Relaxed structures from a DFT study of one Ar atom in organosilicate glass (SiCOH) with CH2 as a quarter of its bridges (modelled as Si32C16O48H32)

They can include metastable forms, forms that only their symmetry keeps from distorting, and reference structures, such as a clean host or a free molecule. Many lattices were held, and may come from another functional. Learned potentials proposed many of the starting structures, and made any amorphous part.

A cell of the film with one added Ar (1 Ar, 16 C, 32 H, 48 O and 32 Si atoms), relaxed in r2SCAN+rVV10:
129
Lattice="12.4767 0.0585 -0.1955 0.0595 11.8126 0.023 -0.1961 0.0232 11.8297" pbc="T T T"
Si 1.954 10.881 0.03
H 2.331 3.822 0.146
C 2.359 2.758 0.407
H 7.659 8.503 0.45
C 10.291 0.193 0.484
H 1.311 2.462 0.569
Si 6.718 6.241 0.639
O 0.495 11.217 0.591
H 9.415 11.466 0.703
H 10.108 1.236 0.77
H 8.903 7.321 0.849
H 7.431 3.888 0.906
H 2.471 5.851 0.996
O 5.187 6.716 1.071
C 7.876 7.635 1.09
O 5.338 11.754 1.22
O 2.95 10.679 1.287
Si 11.756 11.279 1.465
C 7.175 4.701 1.596
O 4.763 3.206 1.919
O 11.44 9.722 1.891
Si 3.239 2.649 2.035
H 11.956 5.045 1.992
C 2.528 6.215 2.029
H 1.965 7.159 2.054
H 8.065 4.895 2.211
Si 4.031 11.506 2.155
Si 4.297 6.598 2.443
O 3.317 1.109 2.579
Si 5.846 4.128 2.725
Si 7.866 8.227 2.843
C 12.218 0.448 2.932
H 11.708 1.42 2.921
H 0.813 0.607 3.016
C 12.349 4.951 3.013
O 2.381 3.53 3.098
O 6.64 9.264 3.109
Ar 7.874 0.255 3.155
Si 1.747 5.042 3.238
O 9.272 8.954 3.187
H 12.123 3.924 3.341
O 5.004 5.403 3.32
O 4.346 7.972 3.314
Si 10.88 9.062 3.267
O 4.429 10.635 3.44
O 11.56 7.614 3.498
Si 5.183 9.253 3.821
O 6.516 3.284 3.931
O 7.648 7.034 3.938
H 9.301 2.286 4.06
Si 11.468 6.118 4.164
O 9.869 5.75 4.317
O 11.267 10.043 4.486
Si 12.018 11.489 4.628
O 2.168 5.621 4.702
C 9.206 2.769 5.041
H 9.847 3.654 4.993
Si 8.546 6.319 5.092
Si 7.447 3.351 5.266
O 5.282 9.23 5.441
O 10.99 0.651 5.465
H 1.551 10.191 5.473
H 1.777 0.122 5.582
C 1.099 11.142 5.782
C 7.5 5.062 5.931
C 12.2 6.033 5.874
H 6.484 5.477 5.97
Si 9.888 1.53 6.233
Si 1.524 5.521 6.195
O 9.07 7.358 6.238
O 6.685 2.359 6.326
H 12.062 7.029 6.319
O 6.233 11.566 6.267
H 1.371 3.042 6.388
H 11.583 5.348 6.474
H 2.99 3.681 6.63
Si 6.052 9.999 6.633
O 8.635 0.6 6.712
O 7.52 9.354 6.823
Si 7.057 0.921 6.936
C 1.932 3.838 6.897
H 7.858 4.99 6.968
O 2.278 6.636 7.113
H 5.007 6.925 7.233
Si 8.464 8.218 7.476
O 10.619 2.178 7.55
O 11.655 10.476 7.564
Si 0.649 11.124 7.557
H 5.071 5.312 7.927
O 0.472 0.86 8.026
O 5.219 9.861 8.026
C 4.885 6.368 8.177
O 9.694 8.853 8.291
O 6.743 0.967 8.529
Si 11.89 1.924 8.538
Si 3.077 6.585 8.542
O 7.583 7.279 8.466
H -0.071 7.461 8.547
O 1.689 10.286 8.485
Si 1.734 3.683 8.73
Si 11.088 9.52 8.758
O 0.155 3.284 9.018
O 2.838 8.034 9.243
Si 6.222 6.939 9.336
C -0.085 8.212 9.347
O 2.636 2.478 9.379
Si 1.583 9.02 9.506
C 2.249 5.268 9.58
Si 5.741 9.837 9.568
O 7.28 10.411 9.587
Si 7.497 0.198 9.737
O 9.04 0.553 9.708
O 11.457 1.278 9.966
H 1.355 5.753 9.999
H 12.152 7.753 10.088
O 5.758 8.324 10.094
O 10.859 10.457 10.074
H 2.899 5.033 10.432
Si 10.402 0.157 10.5
H 7.61 5.334 10.53
H 5.93 4.861 10.592
O 4.906 10.804 10.571
C 6.595 5.734 10.676
Si 2.823 1.789 10.827
O 2.141 0.318 10.883
O 4.422 1.572 11.028
O 1.736 9.536 11.032
O 6.84 0.627 11.162
Si 5.284 0.285 11.459

A cell of the film with one added Ar (1 Ar, 16 C, 32 H, 48 O and 32 Si atoms), relaxed in r2SCAN+rVV10:
129
Lattice="12.4767 0.0585 -0.1955 0.0595 11.8126 0.023 -0.1961 0.0232 11.8297" pbc="T T T"
Si 1.932 10.943 0.064
H 2.263 3.876 0.169
C 2.312 2.813 0.434
C 10.282 0.295 0.513
H 7.653 8.576 0.511
H 1.271 2.501 0.607
O 0.47 11.267 0.622
Si 6.712 6.311 0.691
H 10.153 1.351 0.786
H 9.384 11.616 0.753
H 8.892 7.395 0.923
H 7.439 3.963 0.967
H 2.454 5.923 1.018
O 5.175 6.786 1.102
C 7.862 7.708 1.155
O 2.932 10.767 1.321
O 5.331 11.819 1.264
Si 11.731 11.345 1.495
C 7.163 4.772 1.654
O 4.728 3.303 1.905
O 11.391 9.791 1.914
H 11.942 5.091 2.026
Si 3.214 2.725 2.051
C 2.507 6.29 2.05
H 1.941 7.233 2.072
Si 4.018 11.583 2.194
H 8.038 4.971 2.288
Si 4.276 6.675 2.468
O 3.314 1.192 2.611
Si 5.806 4.198 2.748
Si 7.849 8.302 2.909
C 12.212 0.498 2.967
H 0.807 0.65 3.042
H 11.709 1.474 2.969
C 12.339 5.006 3.046
O 2.37 3.606 3.123
O 6.632 9.349 3.182
Si 1.734 5.116 3.264
O 4.974 5.477 3.349
O 4.331 8.05 3.334
O 9.25 9.039 3.253
Si 10.86 9.118 3.296
H 12.131 3.976 3.378
O 11.519 7.656 3.495
O 4.404 10.708 3.48
Si 5.16 9.327 3.864
O 6.427 3.325 3.958
O 7.644 7.094 3.992
H 9.029 2.007 4.09
Si 11.451 6.171 4.19
O 9.86 5.775 4.358
O 11.294 10.074 4.517
H 9.772 3.498 4.644
O 2.157 5.699 4.725
Si 12.02 11.533 4.661
C 9.106 2.687 4.955
Si 8.539 6.35 5.131
Si 7.398 3.367 5.265
O 10.97 0.677 5.495
O 5.238 9.284 5.484
H 1.554 10.247 5.517
H 1.772 0.179 5.635
C 1.095 11.195 5.825
C 12.193 6.119 5.898
C 7.508 5.069 5.951
H 6.494 5.486 6.03
Si 9.856 1.569 6.232
Si 1.514 5.594 6.219
O 6.646 2.394 6.348
H 12.07 7.124 6.325
O 9.056 7.381 6.289
O 6.219 11.601 6.304
H 1.367 3.112 6.399
H 11.572 5.451 6.513
H 2.982 3.757 6.653
Si 6.026 10.037 6.675
O 8.612 0.651 6.76
C 1.922 3.907 6.915
O 7.487 9.375 6.857
Si 7.03 0.966 6.97
H 7.889 4.971 6.979
O 2.272 6.702 7.144
H 4.998 6.969 7.283
O 10.593 2.261 7.527
Si 8.445 8.253 7.517
O 11.634 10.521 7.594
Si 0.625 11.177 7.594
O 0.434 0.918 8.044
H 5.05 5.361 7.987
O 5.196 9.91 8.07
C 4.868 6.419 8.23
O 9.67 8.906 8.327
Si 11.852 1.996 8.534
O 7.569 7.317 8.514
O 1.661 10.348 8.535
O 6.707 1.026 8.56
Si 3.057 6.645 8.58
H -0.104 7.515 8.612
Si 1.709 3.745 8.746
Si 11.06 9.581 8.796
O 0.125 3.353 9.011
O 2.812 8.093 9.281
O 2.601 2.537 9.404
Si 6.207 6.991 9.387
C -0.113 8.276 9.403
C 2.217 5.326 9.607
Si 1.56 9.078 9.553
Si 5.721 9.893 9.612
O 7.256 10.477 9.623
O 9.003 0.63 9.742
Si 7.463 0.265 9.77
O 11.412 1.363 9.966
H 1.319 5.811 10.022
O 5.749 8.38 10.138
O 10.826 10.536 10.099
H 12.125 7.827 10.151
Si 10.372 0.238 10.523
H 2.86 5.087 10.464
H 7.601 5.394 10.58
O 4.883 10.858 10.616
H 5.922 4.92 10.66
C 6.589 5.794 10.731
O 2.098 0.375 10.902
Si 2.782 1.845 10.853
O 4.378 1.623 11.068
Ar 10.664 5.026 11.085
O 1.727 9.59 11.079
O 6.806 0.699 11.192
Si 5.255 0.345 11.498

A cell of the film (16 C, 32 H, 48 O and 32 Si atoms), relaxed in r2SCAN+rVV10:
128
Lattice="12.4767 0.0585 -0.1955 0.0595 11.8126 0.023 -0.1961 0.0232 11.8297" pbc="T T T"
Si 1.955 10.906 0.049
H 2.285 3.833 0.154
C 2.333 2.77 0.42
C 10.3 0.237 0.51
H 7.658 8.538 0.498
H 1.292 2.457 0.59
O 0.501 11.245 0.621
Si 6.72 6.272 0.682
H 9.411 11.539 0.746
H 10.15 1.289 0.785
H 8.898 7.359 0.911
H 7.449 3.925 0.964
H 2.466 5.889 1.014
O 5.182 6.743 1.091
C 7.868 7.672 1.143
O 2.966 10.727 1.298
O 5.359 11.787 1.262
Si 11.759 11.308 1.491
C 7.173 4.736 1.649
O 4.742 3.265 1.904
O 11.436 9.751 1.912
Si 3.228 2.685 2.041
H 11.954 5.07 2.013
C 2.52 6.255 2.046
H 1.952 7.196 2.07
Si 4.04 11.546 2.183
H 8.048 4.938 2.281
Si 4.289 6.638 2.461
O 3.328 1.151 2.599
Si 5.819 4.162 2.745
Si 7.864 8.269 2.896
C 12.228 0.467 2.963
H 0.823 0.622 3.043
H 11.722 1.442 2.959
C 12.35 4.974 3.033
O 2.377 3.565 3.108
O 9.272 9.002 3.222
O 6.651 9.318 3.175
Si 1.745 5.076 3.256
O 4.987 5.443 3.344
O 4.351 8.016 3.324
Si 10.881 9.085 3.288
H 12.135 3.943 3.357
O 11.54 7.625 3.505
O 4.419 10.672 3.472
Si 5.178 9.293 3.856
O 6.443 3.292 3.956
O 7.662 7.066 3.983
H 9.047 1.977 4.092
Si 11.466 6.135 4.186
O 9.874 5.742 4.35
O 11.292 10.051 4.51
H 9.788 3.469 4.645
O 2.169 5.652 4.719
Si 12.031 11.502 4.656
C 9.123 2.658 4.957
Si 8.553 6.319 5.123
Si 7.414 3.336 5.263
O 10.992 0.653 5.494
O 5.252 9.251 5.477
H 1.561 10.206 5.508
H 1.785 0.136 5.629
C 1.106 11.155 5.817
C 7.519 5.04 5.944
C 12.206 6.072 5.894
H 6.504 5.456 6.014
Si 9.874 1.538 6.233
Si 1.527 5.548 6.214
O 6.664 2.361 6.347
H 12.081 7.075 6.324
O 9.07 7.35 6.281
O 6.234 11.568 6.299
H 1.37 3.068 6.397
H 11.585 5.401 6.505
H 2.99 3.706 6.644
Si 6.038 10.004 6.669
O 8.629 0.615 6.75
C 1.931 3.862 6.91
O 7.5 9.34 6.851
Si 7.048 0.931 6.965
H 7.893 4.947 6.974
O 2.285 6.658 7.136
H 5.011 6.928 7.273
O 10.608 2.223 7.532
Si 8.456 8.218 7.511
O 11.645 10.479 7.585
Si 0.637 11.135 7.587
O 0.446 0.875 8.042
H 5.063 5.32 7.977
O 5.207 9.877 8.064
C 4.881 6.378 8.22
O 9.68 8.87 8.324
Si 11.868 1.953 8.537
O 7.58 7.279 8.503
O 1.673 10.303 8.525
O 6.729 0.986 8.556
Si 3.071 6.602 8.572
H -0.086 7.474 8.59
Si 1.727 3.702 8.742
Si 11.075 9.537 8.788
O 0.146 3.306 9.02
O 2.825 8.05 9.275
O 2.629 2.497 9.393
Si 6.219 6.95 9.378
C -0.099 8.229 9.387
Si 1.571 9.034 9.543
C 2.235 5.283 9.601
Si 5.734 9.853 9.606
O 7.271 10.432 9.616
O 9.026 0.574 9.733
Si 7.484 0.218 9.763
O 11.43 1.316 9.967
H 1.339 5.767 10.017
H 12.137 7.773 10.13
O 5.757 8.339 10.128
O 10.854 10.487 10.097
Si 10.393 0.187 10.52
H 2.881 5.045 10.456
H 5.938 4.879 10.649
H 7.616 5.356 10.572
O 4.903 10.817 10.615
C 6.602 5.754 10.723
Si 2.808 1.803 10.841
O 2.124 0.333 10.881
O 4.404 1.583 11.061
O 1.732 9.55 11.069
O 6.831 0.655 11.186
Si 5.28 0.306 11.495

A cell of the film with one added Ar (1 Ar, 16 C, 32 H, 48 O and 32 Si atoms), relaxed in r2SCAN+rVV10:
129
Lattice="12.0024 0.1335 0.069 0.1336 11.9619 -0.0575 0.0689 -0.0571 11.9627" pbc="T T T"
H 7.18 0.169 0.149
H 1.141 5.515 0.098
Si 3.197 9.632 0.077
C 4.734 8.625 0.347
H 4.37 7.583 0.388
O 10.418 10.01 0.442
O 5.254 2.772 0.621
C 8.249 11.794 0.553
H 8.766 0.714 0.698
O 6.351 5.02 1.46
Si 10.419 6.495 1.525
O 7.119 7.541 1.463
O 2.354 9.808 1.464
H 9.1 4.464 1.738
Si 5.94 8.658 1.749
Ar 2.104 1.451 1.764
Si 5.699 3.604 1.914
O 11.886 5.996 2.03
Si 10.453 9.582 1.995
O 10.233 7.991 2.124
O 6.643 10.086 2.064
C 9.078 5.452 2.214
Si 7.354 6.089 2.179
Si 7.903 11.114 2.229
O 11.888 10.014 2.583
O 6.803 2.742 2.707
Si 1.411 9.384 2.719
O 2.307 5.356 2.793
O 9.232 10.323 2.768
O 4.434 3.845 2.874
O 1.398 7.789 2.981
Si 0.971 6.227 3.116
O 5.158 8.169 3.104
H 9.294 5.302 3.281
O 7.426 0.276 3.398
O 6.861 6.263 3.739
H 4.227 11.776 3.682
Si 3.47 4.769 3.775
Si 7.169 1.786 3.962
O 1.942 10.143 4.032
H 9.178 3.117 4.058
Si 5.531 7.053 4.231
H 5.297 10.499 4.216
O 4.311 6.015 4.408
H 11.447 5.128 4.546
C 4.54 11.207 4.571
H 2.222 2.935 4.721
C 8.621 2.534 4.803
C 0.247 5.695 4.753
O 5.887 1.661 4.963
H 9.296 1.714 5.093
C 2.68 3.843 5.139
Si 3.053 10.294 5.185
H 11.767 6.674 5.33
O 5.837 7.772 5.651
O 3.438 8.808 5.728
Si 5.167 0.464 5.782
H 3.422 3.51 5.876
Si 1.348 4.822 5.978
H 9.638 5.634 6.014
H 7.904 5.892 6.17
Si 8.492 3.477 6.439
O 2.386 11.115 6.426
C 8.748 5.317 6.573
O 3.997 1.122 6.72
Si 4.684 8.327 6.652
O 6.388 11.749 6.749
O 1.987 5.98 6.914
H 11.061 0.281 7.003
O 0.502 3.808 6.952
H 6.102 3.609 7.139
O 9.788 2.878 7.249
H 9.505 11.864 7.279
Si 2.707 0.402 7.406
O 1.467 1.415 7.434
H 6.767 1.988 7.373
C 6.993 3.055 7.463
O 5.17 9.572 7.543
O 4.219 7.146 7.631
C 10.323 0.192 7.811
O 7.73 9.909 8.04
Si 6.307 10.652 7.954
Si 0.863 2.744 8.122
Si 2.729 6.746 8.108
H 11.336 6.237 8.236
Si 8.95 5.857 8.373
O 8.397 7.391 8.431
H 1.198 10.566 8.441
Si 10.093 1.906 8.514
O 1.876 8.061 8.492
O 10.194 9.36 8.533
O 3.211 11.841 8.832
H 10.93 4.684 8.906
Si 8.675 8.902 8.901
C 10.707 5.754 9.003
Si 10.846 10.814 8.963
O 11.558 2.458 9.054
O 1.991 3.355 9.098
Si 7.397 3.402 9.232
O 7.992 4.927 9.331
C 0.6 10.375 9.339
O 2.914 5.817 9.4
C 5.921 11.393 9.602
H 6.423 0.323 9.754
C 8.741 2.21 9.788
Si 1.19 8.699 9.832
H 8.312 1.243 10.069
O 6.038 3.294 10.141
H 0.903 11.126 10.078
Si 4.216 11.91 10.11
Si 2.341 4.522 10.178
O 10.015 11.344 10.282
O 12.064 7.803 10.441
H 6.3 10.69 10.353
O 4.136 1.487 10.64
Si 11.493 6.284 10.61
H 9.21 2.595 10.706
C 8.384 9.074 10.725
H 7.312 9.042 10.938
O 2.329 8.771 10.994
Si 4.783 2.894 11.072
O 3.596 3.992 11.069
C 0.848 4.987 11.137
H 8.796 8.172 11.2
O 3.639 11.013 11.347
H 5.358 8.606 11.36
H 0.353 4.06 11.467
Si 9.272 10.529 11.471
O 10.427 6.371 11.867

A cell of the film with one added Ar (1 Ar, 16 C, 32 H, 48 O and 32 Si atoms), relaxed in r2SCAN+rVV10:
129
Lattice="12.0024 0.1335 0.069 0.1336 11.9619 -0.0575 0.0689 -0.0571 11.9627" pbc="T T T"
H 1.129 5.49 0.099
Si 3.204 9.634 0.078
H 7.184 0.17 0.155
C 4.739 8.623 0.347
H 4.369 7.582 0.393
O 10.417 10.002 0.439
O 5.245 2.771 0.62
C 8.254 11.793 0.557
H 8.773 0.712 0.701
O 6.353 5.014 1.46
Si 10.423 6.492 1.521
O 7.124 7.535 1.46
O 2.364 9.813 1.468
H 9.104 4.46 1.725
Si 5.946 8.654 1.748
Si 5.698 3.598 1.914
O 11.89 5.989 2.023
Si 10.457 9.577 1.993
O 10.24 7.986 2.126
O 6.65 10.082 2.064
C 9.082 5.446 2.206
Si 7.358 6.083 2.176
Si 7.91 11.111 2.232
Ar 11.926 2.127 2.596
O 11.893 10.014 2.575
O 6.802 2.73 2.7
Si 1.415 9.382 2.716
O 2.311 5.351 2.793
O 9.238 10.318 2.769
O 4.436 3.838 2.879
O 1.4 7.785 2.968
Si 0.974 6.224 3.11
O 5.166 8.168 3.104
H 9.3 5.29 3.272
O 7.433 0.271 3.404
O 6.868 6.259 3.737
H 4.208 11.792 3.686
Si 3.474 4.768 3.777
Si 7.172 1.783 3.961
O 1.939 10.132 4.037
H 9.166 3.134 4.053
Si 5.538 7.05 4.229
H 5.287 10.511 4.192
O 4.317 6.014 4.405
H 11.446 5.129 4.542
C 4.532 11.213 4.564
H 2.233 2.934 4.738
C 0.247 5.696 4.747
C 8.622 2.54 4.799
O 5.891 1.659 4.963
H 9.309 1.727 5.079
C 2.685 3.849 5.147
Si 3.055 10.292 5.185
H 11.769 6.677 5.323
O 5.845 7.766 5.651
O 3.449 8.809 5.728
Si 5.166 0.463 5.779
H 3.428 3.528 5.888
Si 1.346 4.825 5.977
H 9.636 5.631 6.012
H 7.902 5.89 6.167
Si 8.492 3.475 6.439
O 2.387 11.112 6.426
C 8.746 5.316 6.572
O 3.997 1.122 6.718
Si 4.691 8.32 6.651
O 6.384 11.741 6.743
O 0.5 3.805 6.944
O 1.973 5.987 6.917
H 11.066 0.281 7.007
H 6.102 3.606 7.142
O 9.788 2.876 7.248
H 9.509 11.863 7.28
Si 2.708 0.401 7.404
O 1.467 1.412 7.432
H 6.768 1.985 7.376
C 6.994 3.053 7.465
O 4.219 7.136 7.623
O 5.18 9.559 7.551
C 10.327 0.191 7.814
O 7.739 9.915 8.038
Si 6.311 10.648 7.953
Si 0.865 2.744 8.117
Si 2.727 6.75 8.107
H 11.333 6.25 8.231
Si 8.949 5.859 8.37
O 8.396 7.393 8.427
Si 10.095 1.906 8.514
O 1.888 8.073 8.492
O 10.199 9.358 8.537
H 1.202 10.576 8.454
O 3.215 11.837 8.829
H 10.934 4.69 8.892
Si 8.678 8.903 8.9
C 10.707 5.759 8.997
Si 10.848 10.814 8.967
O 11.561 2.46 9.052
O 1.996 3.358 9.086
Si 7.4 3.403 9.233
O 7.993 4.929 9.331
C 0.601 10.378 9.347
O 2.907 5.823 9.401
C 5.926 11.396 9.598
H 6.428 0.326 9.747
C 8.746 2.213 9.79
Si 1.196 8.702 9.834
H 8.318 1.247 10.076
O 6.042 3.296 10.145
H 0.898 11.125 10.093
Si 4.22 11.91 10.106
Si 2.339 4.522 10.173
O 10.013 11.344 10.283
O 12.074 7.798 10.437
H 6.307 10.695 10.351
O 4.138 1.488 10.631
Si 11.495 6.282 10.604
H 9.216 2.603 10.705
C 8.381 9.073 10.723
H 7.308 9.044 10.931
O 2.332 8.774 10.998
Si 4.783 2.895 11.069
O 3.596 3.993 11.062
C 0.842 4.976 11.129
H 8.789 8.171 11.2
O 3.647 11.013 11.346
H 0.341 4.046 11.443
H 5.361 8.597 11.359
Si 9.271 10.527 11.471
O 10.43 6.374 11.863

A cell of the film with one added Ar (1 Ar, 16 C, 32 H, 48 O and 32 Si atoms), relaxed in r2SCAN+rVV10:
129
Lattice="12.0024 0.1335 0.069 0.1336 11.9619 -0.0575 0.0689 -0.0571 11.9627" pbc="T T T"
H 7.192 0.175 0.15
H 1.134 5.507 0.1
Si 3.196 9.638 0.084
Ar 0.448 1.01 0.326
H 4.366 7.587 0.393
C 4.733 8.629 0.35
O 10.425 10.01 0.444
O 5.25 2.768 0.625
C 8.259 11.797 0.555
H 8.78 0.716 0.702
O 6.349 5.017 1.461
Si 10.421 6.496 1.523
O 7.119 7.539 1.458
O 2.358 9.817 1.474
H 9.101 4.465 1.721
Si 5.943 8.659 1.748
Si 5.697 3.601 1.917
O 11.886 5.993 2.031
Si 10.457 9.581 1.997
O 10.236 7.99 2.126
O 6.65 10.086 2.061
C 9.079 5.449 2.205
Si 7.355 6.087 2.175
Si 7.909 11.116 2.23
O 11.89 10.014 2.587
O 6.801 2.739 2.709
Si 1.413 9.383 2.723
O 2.307 5.354 2.797
O 9.237 10.325 2.77
O 4.432 3.841 2.878
O 1.4 7.786 2.973
Si 0.971 6.226 3.116
O 5.165 8.173 3.107
H 9.293 5.291 3.271
O 7.429 0.275 3.4
O 6.867 6.264 3.736
H 4.208 11.788 3.692
Si 3.472 4.771 3.778
Si 7.17 1.784 3.965
O 1.94 10.131 4.045
H 9.175 3.12 4.061
Si 5.537 7.053 4.23
H 5.289 10.509 4.2
O 4.316 6.017 4.405
H 11.442 5.137 4.552
C 4.533 11.21 4.571
H 2.227 2.938 4.732
C 8.62 2.536 4.807
C 0.248 5.699 4.755
O 5.889 1.658 4.968
H 9.296 1.717 5.095
C 2.683 3.849 5.146
Si 3.055 10.289 5.192
H 11.773 6.682 5.332
O 5.845 7.769 5.652
O 3.448 8.806 5.734
Si 5.165 0.462 5.785
H 3.425 3.52 5.885
Si 1.347 4.825 5.982
H 9.632 5.635 6.016
H 7.898 5.891 6.173
Si 8.489 3.477 6.443
O 2.388 11.11 6.433
C 8.743 5.317 6.577
O 3.995 1.121 6.724
Si 4.692 8.318 6.655
O 6.382 11.741 6.751
O 1.981 5.984 6.92
H 11.058 0.282 7.002
O 0.504 3.807 6.954
H 6.1 3.606 7.147
O 9.787 2.879 7.252
H 9.502 11.864 7.281
Si 2.706 0.401 7.41
O 1.466 1.413 7.435
H 6.766 1.985 7.38
C 6.992 3.054 7.469
O 4.227 7.131 7.627
O 5.177 9.558 7.556
C 10.322 0.192 7.811
O 7.735 9.914 8.046
Si 6.307 10.648 7.96
Si 0.864 2.743 8.124
Si 2.735 6.743 8.111
H 11.331 6.246 8.234
Si 8.947 5.859 8.375
O 8.393 7.393 8.434
H 1.193 10.548 8.416
Si 10.092 1.905 8.515
O 1.897 8.065 8.498
O 10.196 9.358 8.533
O 3.209 11.841 8.837
H 10.931 4.688 8.898
Si 8.677 8.903 8.905
C 10.706 5.758 9.001
Si 10.849 10.813 8.96
O 11.557 2.458 9.055
O 1.992 3.35 9.101
Si 7.398 3.402 9.238
O 7.992 4.928 9.336
C 0.605 10.371 9.322
O 2.915 5.812 9.402
C 5.919 11.393 9.606
H 6.423 0.323 9.756
C 8.743 2.21 9.792
Si 1.196 8.701 9.832
H 0.919 11.13 10.048
H 8.313 1.243 10.073
O 6.04 3.296 10.149
Si 4.215 11.911 10.113
Si 2.34 4.518 10.181
O 10.023 11.343 10.282
O 12.071 7.802 10.434
H 6.299 10.691 10.358
O 4.136 1.489 10.638
Si 11.495 6.285 10.607
H 9.214 2.594 10.709
C 8.388 9.076 10.729
H 7.316 9.047 10.942
O 2.324 8.779 11.004
Si 4.783 2.894 11.076
O 3.594 3.991 11.074
C 0.845 4.984 11.135
H 8.799 8.174 11.204
H 5.354 8.608 11.362
O 3.639 11.018 11.352
H 0.345 4.058 11.459
Si 9.28 10.53 11.472
O 10.431 6.378 11.865

A cell of the film with one added Ar (1 Ar, 16 C, 32 H, 48 O and 32 Si atoms), relaxed in r2SCAN+rVV10:
129
Lattice="12.0024 0.1335 0.069 0.1336 11.9619 -0.0575 0.0689 -0.0571 11.9627" pbc="T T T"
H 7.192 0.178 0.15
H 1.138 5.508 0.088
Si 3.204 9.637 0.08
C 4.739 8.627 0.341
H 4.371 7.586 0.389
O 10.421 10.005 0.434
O 5.242 2.774 0.621
C 8.261 11.799 0.552
H 8.782 0.716 0.695
O 7.124 7.537 1.45
O 6.351 5.016 1.459
Si 10.424 6.493 1.514
O 2.371 9.813 1.475
H 9.102 4.461 1.715
Si 5.951 8.659 1.738
Si 5.698 3.601 1.914
O 11.89 5.991 2.018
Si 10.459 9.577 1.988
O 10.237 7.986 2.119
O 6.657 10.086 2.05
C 9.082 5.446 2.197
Si 7.359 6.086 2.17
Si 7.914 11.116 2.226
O 11.896 10.007 2.571
O 6.802 2.732 2.698
Si 1.418 9.375 2.717
O 2.31 5.344 2.795
O 9.243 10.325 2.764
O 4.439 3.84 2.884
O 1.404 7.778 2.967
Si 0.974 6.218 3.107
O 5.174 8.18 3.099
H 9.299 5.288 3.263
O 7.432 0.272 3.398
O 6.873 6.268 3.731
H 4.194 11.798 3.685
Si 3.48 4.776 3.779
Si 7.169 1.782 3.959
O 1.933 10.125 4.042
Ar 0.104 1.178 4.081
H 9.183 3.109 4.06
Si 5.545 7.061 4.222
H 5.278 10.516 4.179
O 4.321 6.03 4.393
H 11.457 5.103 4.529
C 4.524 11.215 4.558
C 0.245 5.683 4.74
C 8.616 2.533 4.803
H 2.284 2.933 4.783
O 5.887 1.657 4.96
H 9.283 1.71 5.1
C 2.71 3.87 5.167
Si 3.052 10.29 5.185
H 11.749 6.656 5.312
O 5.852 7.775 5.646
O 3.452 8.809 5.726
Si 5.161 0.461 5.775
H 3.461 3.588 5.916
Si 1.347 4.83 5.979
H 9.633 5.631 6.008
H 7.899 5.892 6.165
Si 8.488 3.476 6.437
O 2.385 11.11 6.426
C 8.743 5.317 6.569
Si 4.694 8.317 6.648
O 3.993 1.121 6.715
O 6.376 11.734 6.739
O 0.502 3.802 6.939
O 1.95 6.002 6.922
H 11.064 0.282 6.999
H 6.1 3.607 7.142
O 9.787 2.879 7.244
H 9.507 11.864 7.275
Si 2.706 0.4 7.403
O 1.465 1.411 7.429
H 6.765 1.985 7.375
C 6.991 3.054 7.465
O 4.22 7.124 7.608
O 5.178 9.551 7.558
C 10.326 0.193 7.807
O 7.737 9.915 8.036
Si 6.307 10.645 7.952
Si 0.864 2.744 8.113
Si 2.728 6.753 8.104
H 11.332 6.248 8.225
Si 8.948 5.859 8.367
O 8.396 7.394 8.426
H 1.201 10.574 8.443
Si 10.094 1.908 8.509
O 1.906 8.085 8.496
O 10.199 9.361 8.531
O 3.213 11.839 8.829
H 10.934 4.689 8.887
Si 8.678 8.905 8.897
O 11.56 2.461 9.048
C 10.707 5.758 8.991
Si 10.848 10.815 8.96
O 1.994 3.359 9.082
Si 7.399 3.403 9.232
O 7.994 4.929 9.329
C 0.602 10.381 9.339
O 2.91 5.823 9.395
C 5.923 11.395 9.597
H 6.425 0.326 9.743
C 8.746 2.212 9.786
Si 1.199 8.707 9.832
H 8.317 1.246 10.069
O 6.044 3.296 10.147
H 0.9 11.133 10.079
Si 4.219 11.911 10.106
Si 2.341 4.523 10.167
H 6.305 10.695 10.35
O 10.017 11.346 10.278
O 12.075 7.8 10.423
O 4.14 1.489 10.63
Si 11.497 6.284 10.597
H 9.217 2.6 10.701
C 8.384 9.077 10.72
H 7.311 9.049 10.93
O 2.323 8.779 11.007
Si 4.783 2.896 11.069
O 3.596 3.994 11.057
C 0.846 4.983 11.124
H 8.792 8.174 11.197
O 3.645 11.016 11.346
H 5.358 8.602 11.351
H 0.348 4.057 11.45
Si 9.275 10.53 11.466
O 10.433 6.378 11.855
